Relaxed structures from a DFT study of one added water molecule (whole or as two hydroxyls) in amorphous InGaZnO4

They can include metastable forms and reference structures, such as a clean host or a free molecule. Learned potentials proposed many of the starting structures, and made any amorphous part.

A periodic cell (Ga24H2In24O97Zn24), relaxed in r2SCAN:
171
Lattice="12.855 0 0 0 12.855 0 0 0 12.855" pbc="T T T"
O 5.729 7.206 0.248
O 11.221 8.644 0.296
O 8.553 7.408 0.485
Ga 5.806 0.946 0.658
In 3.592 8.162 0.791
Zn 4.547 10.996 0.794
O 0.771 3.523 0.995
In 7.863 11.474 0.965
O 3.774 1.375 1.129
O 0.233 11.029 1.084
In 5.128 5.329 1.185
O 1.579 8.423 1.192
Zn 11.252 10.437 1.181
Zn 7.983 3.366 1.295
Ga 6.878 8.328 1.338
Ga 10.151 1.049 1.473
Zn 10.229 7.208 1.468
Zn 2.403 2.719 1.649
In 11.689 4.079 1.57
O 11.737 6.104 1.749
O 2.728 11.43 1.69
O 9.87 2.869 1.788
O 5.129 9.345 1.849
O 6.714 1.951 1.948
O 5.934 12.152 1.939
Zn 0.423 7.14 1.996
O 6.77 4.606 2.142
O 3.902 6.639 2.234
Zn 0.428 12.589 2.228
O 8.916 12.826 2.369
O 11.589 0.551 2.473
O 7.73 9.897 2.485
O 3.808 3.975 2.562
In 1.572 9.96 2.698
In 3.405 0.233 2.872
O 1.496 1.238 2.877
O 6.696 7.278 2.935
O 10.539 10.533 3.042
O 9.978 7.833 3.292
Zn 7.41 0.708 3.386
In 5.689 3.097 3.474
Ga 3.259 5.443 3.525
O 1.458 5.952 3.539
In 5.881 10.711 3.493
O 12.039 3.773 3.625
O 9.124 4.928 3.582
O 0.386 8.358 3.599
Ga 9.113 9.404 3.591
Ga 7.374 5.708 3.693
Zn 4.877 7.857 3.686
Zn 10.395 12.498 3.834
O 3 8.981 3.891
Zn 9.707 3.084 4.005
O 0.332 11.222 4.004
O 4.52 1.521 4.092
Zn 11.884 9.564 4.101
In 0.032 1.924 4.336
O 4.075 11.674 4.347
O 7.767 2.381 4.423
O 5.945 4.82 4.62
Ga 0.277 4.933 4.582
Ga 1.863 7.647 4.581
In 10.247 6.308 4.692
O 10.768 1.617 4.802
O 6.731 12.335 4.802
O 3.625 6.635 4.901
O 5.659 9.228 4.927
O 1.313 3.598 5.306
O 8.082 6.656 5.343
O 8.622 9.62 5.349
O 12.17 6.201 5.449
Zn 3.558 10.105 5.395
O 9.755 11.999 5.641
In 4.905 0.274 5.707
O 0.788 0.649 5.779
O 11.282 8.973 5.816
Ga 0.564 11.694 5.814
Zn 7.903 11.397 5.949
In 7.09 8.366 6.207
In 7.523 2.423 6.45
O 1.628 7.857 6.39
Zn 5.481 4.946 6.485
O 10.02 4.954 6.501
Ga 10.45 10.459 6.457
O 2.006 10.816 6.458
Zn 10.637 0.819 6.593
O 5.524 2.026 6.745
Ga 8.435 5.702 6.932
Zn 12.562 7.978 6.888
Ga 2.1 3.914 6.993
O 11.944 11.556 7.008
O 3.659 4.902 7.111
In 3.594 7.008 7.117
O 3.952 9.136 7.09
O 7.232 4.339 7.234
O 5.768 6.921 7.247
O 8.815 1.142 7.4
Zn 11.676 5.192 7.451
O 7.13 10.311 7.498
Zn 0.841 1.218 7.64
O 4.437 12.373 7.592
O 0.776 4.984 7.699
Ga 2.095 9.454 7.747
O 11.839 1.839 7.782
O 2.462 2.303 7.814
O 8.344 7.223 8.011
O 9.897 10.13 8.214
O 11.698 6.976 8.344
In 5.092 10.466 8.287
O 0.383 9.285 8.388
In 4.45 1.976 8.516
H 7.723 4.17 8.636
O 2.48 7.565 8.926
Zn 6.612 7.081 9.037
Zn 2.891 12.292 8.969
O 0.997 12.599 9.002
In 10.011 7.981 9.099
Ga 8.216 10.629 9.09
In 12.051 10.773 9.065
Ga 8.582 1.074 9.204
O 3.12 10.375 9.222
Ga 11.505 2.635 9.354
In 0.908 6.241 9.354
O 6.866 1.6 9.547
O 11.567 4.472 9.499
H 8.87 3.505 9.576
O 8.146 4.177 9.554
O 4.726 3.682 9.673
O 6.379 11.101 9.891
O 8.954 12.236 9.941
O 9.799 2.225 10.005
O 3.961 0.646 10.091
O 5.295 8.278 10.127
O 8.283 9.098 10.173
O 11.064 9.248 10.495
O 12.718 2 10.637
O 1.827 4.772 10.601
O 6.648 5.968 10.649
In 2.889 8.84 10.616
Ga 0.448 0.261 10.685
O 11.74 12.098 10.671
In 6.05 0.139 10.829
In 6.474 3.595 10.917
O 9.765 6.676 10.899
Ga 3.458 3.979 10.972
Ga 11.21 5.567 10.962
O 12.663 6.755 11.136
Zn 6.422 9.492 11.081
Ga 5.106 6.733 11.387
O 0.946 9.658 11.378
Ga 10.089 12.368 11.472
Ga 12.37 8.537 11.635
O 2.604 2.571 11.824
In 0.667 3.521 11.8
O 3.341 7.181 11.779
Zn 9.793 2.872 11.897
Zn 8.204 5.995 11.903
O 1.734 12.642 11.939
Ga 3.386 0.899 12.026
O 5.552 2.058 11.995
In 9.347 8.977 12.016
O 4.717 4.843 12.072
O 11.336 4.159 12.226
O 8.184 3.98 12.286
O 3.361 9.969 12.397
O 4.716 12.458 12.398
O 7.373 0.138 12.522
O 10.249 1.041 12.501
Ga 1.684 10.872 12.69
O 7.26 9.668 12.765
O 9.773 11.042 12.757

A periodic cell (Ga24H2In24O97Zn24), relaxed in HSE06:
171
Lattice="12.855 0 0 0 12.855 0 0 0 12.855" pbc="T T T"
O 5.736 7.21 0.252
O 11.214 8.65 0.279
O 8.562 7.415 0.47
Ga 5.795 0.94 0.657
In 3.597 8.168 0.789
Zn 4.517 11.013 0.812
O 0.764 3.497 0.975
In 7.854 11.471 0.965
O 3.769 1.361 1.142
O 0.243 11.017 1.089
In 5.14 5.349 1.192
O 1.599 8.42 1.212
Zn 11.255 10.443 1.173
Zn 7.974 3.358 1.288
Ga 6.881 8.331 1.338
Ga 10.145 1.038 1.458
Zn 10.241 7.213 1.468
In 11.702 4.076 1.554
Zn 2.4 2.715 1.658
O 11.752 6.095 1.701
O 2.719 11.447 1.728
O 9.88 2.861 1.771
O 5.123 9.342 1.851
O 5.932 12.137 1.936
O 6.698 1.948 1.95
Zn 0.437 7.13 2.008
O 6.761 4.597 2.139
O 3.903 6.642 2.222
Zn 0.433 12.576 2.256
O 11.569 0.497 2.437
O 8.904 12.826 2.358
O 7.729 9.892 2.486
O 3.807 3.984 2.572
In 1.584 9.953 2.699
In 3.402 0.245 2.895
O 1.496 1.241 2.9
O 6.694 7.263 2.922
O 10.538 10.505 3.038
O 9.964 7.808 3.3
Zn 7.4 0.705 3.384
In 5.676 3.096 3.46
Ga 3.264 5.459 3.518
In 5.878 10.711 3.49
O 12.075 3.766 3.595
O 9.114 4.921 3.599
O 1.466 5.956 3.551
O 0.4 8.358 3.599
Ga 9.112 9.386 3.589
Ga 7.37 5.7 3.692
Zn 4.877 7.87 3.677
Zn 10.393 12.478 3.816
O 2.998 8.989 3.902
Zn 9.692 3.066 3.986
O 0.343 11.212 4.011
O 4.535 1.52 4.107
Zn 11.896 9.56 4.103
O 4.089 11.684 4.349
In 0.053 1.942 4.356
O 7.761 2.37 4.435
O 5.949 4.801 4.612
Ga 0.272 4.937 4.571
Ga 1.871 7.654 4.587
In 10.228 6.295 4.706
O 10.793 1.624 4.777
O 6.731 12.323 4.801
O 3.632 6.641 4.895
O 5.673 9.233 4.919
O 1.293 3.612 5.328
O 8.065 6.657 5.349
O 8.621 9.608 5.343
O 12.15 6.187 5.432
Zn 3.554 10.12 5.4
O 9.764 12 5.641
In 4.922 0.264 5.711
O 0.781 0.645 5.779
O 11.294 8.993 5.819
Ga 0.564 11.693 5.82
Zn 7.91 11.381 5.935
In 7.087 8.369 6.199
In 7.493 2.438 6.449
O 1.634 7.859 6.393
Zn 5.482 4.992 6.468
O 10.011 4.985 6.514
Ga 10.462 10.47 6.461
O 2.002 10.813 6.46
Zn 10.612 0.867 6.574
O 5.525 1.984 6.789
Ga 8.422 5.712 6.939
Zn 12.568 8.004 6.908
Ga 2.097 3.943 6.999
O 11.956 11.542 7.019
O 3.657 4.929 7.106
In 3.588 7.026 7.12
O 3.955 9.141 7.097
O 7.224 4.345 7.23
O 5.762 6.94 7.24
O 8.8 1.183 7.399
Zn 11.676 5.225 7.461
O 7.136 10.301 7.502
Zn 0.839 1.227 7.636
O 4.432 12.325 7.561
O 0.786 5.015 7.717
O 11.836 1.848 7.776
O 2.457 2.332 7.811
Ga 2.106 9.467 7.755
O 8.335 7.225 8.022
O 9.9 10.131 8.211
O 11.685 7.002 8.346
In 5.103 10.463 8.284
O 0.402 9.301 8.403
In 4.419 2.01 8.527
H 7.71 4.161 8.633
O 2.486 7.565 8.94
Zn 6.603 7.078 9.041
Zn 2.91 12.283 8.957
O 1.025 12.622 8.995
In 10 7.972 9.108
Ga 8.223 10.63 9.088
In 12.029 10.754 9.056
Ga 8.585 1.082 9.202
O 3.14 10.364 9.23
Ga 11.504 2.637 9.348
In 0.94 6.232 9.375
O 8.124 4.158 9.548
O 11.573 4.469 9.487
O 6.881 1.596 9.584
H 8.855 3.502 9.572
O 4.72 3.683 9.7
O 6.384 11.109 9.883
O 8.964 12.242 9.926
O 9.8 2.238 9.992
O 3.975 0.651 10.074
O 5.317 8.27 10.141
O 8.3 9.113 10.184
O 11.057 9.243 10.487
O 12.712 1.99 10.631
O 1.829 4.766 10.633
In 2.881 8.848 10.625
O 11.746 12.088 10.649
Ga 0.452 0.254 10.667
O 6.638 5.951 10.654
In 6.044 0.142 10.832
In 6.473 3.579 10.923
Ga 11.222 5.558 10.948
O 9.774 6.656 10.884
Ga 3.463 3.98 11.008
O 12.665 6.754 11.115
Zn 6.437 9.506 11.075
Ga 5.115 6.739 11.396
O 0.945 9.635 11.388
Ga 10.097 12.359 11.458
Ga 12.359 8.529 11.619
O 2.605 2.557 11.82
In 0.668 3.494 11.792
O 3.357 7.206 11.781
Zn 9.799 2.87 11.887
Zn 8.21 5.989 11.888
O 1.728 12.631 11.928
Ga 3.382 0.89 12.024
O 5.545 2.06 12.004
In 9.344 8.986 12.024
O 4.707 4.855 12.097
O 11.348 4.152 12.21
O 8.179 3.968 12.28
O 3.341 9.978 12.412
O 4.705 12.461 12.389
O 7.346 0.122 12.529
O 10.227 1.029 12.488
Ga 1.665 10.864 12.684
O 9.768 11.044 12.747
O 7.265 9.671 12.772
